Relaxed point defects in CaO6Ti8 (P2/m)

Each is one defect in a periodic cell, named by the atoms that it adds and removes. Nearby atoms may have rearranged, and its site needn't be the most stable one. Unless it was free, the lattice is the bulk crystal's, which may come from another functional.

One interstitial He atom (Ca6HeO36Ti48), relaxed in r2SCAN with the lattice free:
91
Lattice="10.2193 0 -0.0002 5.1096 8.968 -0.0002 -6.8794 0 12.6296" pbc="T T T"
Ca 5.116 2.977 0.003
Ca 10.223 2.977 0.003
Ca 5.099 5.965 0.001
Ca 10.239 5.965 0.004
He 7.671 7.457 0.002
Ca 5.103 8.958 0.001
Ca 10.24 8.957 0.005
O 4.269 1.48 1.59
O 9.376 1.483 1.59
O 4.266 4.47 1.591
O 9.377 4.475 1.59
O 4.269 7.461 1.59
O 9.401 7.461 1.614
O 1.597 2.978 1.727
O 6.707 2.976 1.727
O 6.702 5.96 1.738
O 11.821 5.965 1.728
O 6.703 8.961 1.737
O 11.822 8.956 1.728
Ti 3.332 2.976 2.723
Ti 8.441 2.978 2.724
Ti 3.333 5.966 2.727
Ti 8.444 5.967 2.731
Ti 8.445 8.955 2.732
Ti 13.553 8.956 2.727
Ti 0.822 1.484 2.806
Ti 5.933 1.482 2.806
Ti 5.932 4.47 2.806
Ti 11.042 4.472 2.806
Ti 5.934 7.461 2.807
Ti 11.047 7.461 2.811
Ti 2.531 1.483 5.014
Ti 7.642 1.482 5.013
Ti -0.033 2.977 5.044
Ti 5.076 2.976 5.044
Ti 2.532 4.471 5.013
Ti 7.641 4.47 5.014
Ti 5.077 5.965 5.045
Ti 10.188 5.966 5.045
Ti 2.534 7.461 5.016
Ti 7.641 7.461 5.015
Ti 5.077 8.956 5.045
Ti 10.188 8.955 5.045
O -0.879 1.483 6.318
O 4.23 1.482 6.318
O 1.676 2.977 6.318
O 6.785 2.977 6.318
O -0.879 4.471 6.318
O 4.23 4.471 6.318
O 1.676 5.965 6.318
O 6.784 5.965 6.318
O 4.23 7.461 6.318
O 9.34 7.461 6.318
O 1.676 8.956 6.318
O 6.785 8.956 6.318
Ti 0.819 1.482 7.623
Ti 5.93 1.483 7.621
Ti -1.726 2.978 7.591
Ti 3.384 2.976 7.591
Ti 0.82 4.47 7.621
Ti 5.929 4.471 7.623
Ti 3.384 5.965 7.59
Ti 8.492 5.966 7.59
Ti 0.82 7.461 7.62
Ti 5.927 7.461 7.62
Ti 3.384 8.956 7.59
Ti 8.492 8.955 7.59
Ti -2.58 1.484 9.83
Ti 2.528 1.482 9.83
Ti -2.582 4.472 9.83
Ti 2.529 4.47 9.829
Ti 2.527 7.461 9.829
Ti 7.633 7.461 9.825
Ti 0.019 2.978 9.911
Ti 5.129 2.976 9.912
Ti 0.016 5.967 9.905
Ti 5.127 5.966 9.908
Ti 0.016 8.955 9.903
Ti 5.127 8.956 9.908
O -3.356 2.978 10.909
O 1.754 2.976 10.908
O 1.758 5.96 10.898
O 6.858 5.965 10.907
O 1.759 8.961 10.898
O 6.859 8.957 10.908
O -0.915 1.484 11.045
O 4.193 1.48 11.046
O -0.917 4.475 11.046
O 4.194 4.47 11.045
O -0.94 7.46 11.022
O 4.192 7.461 11.045
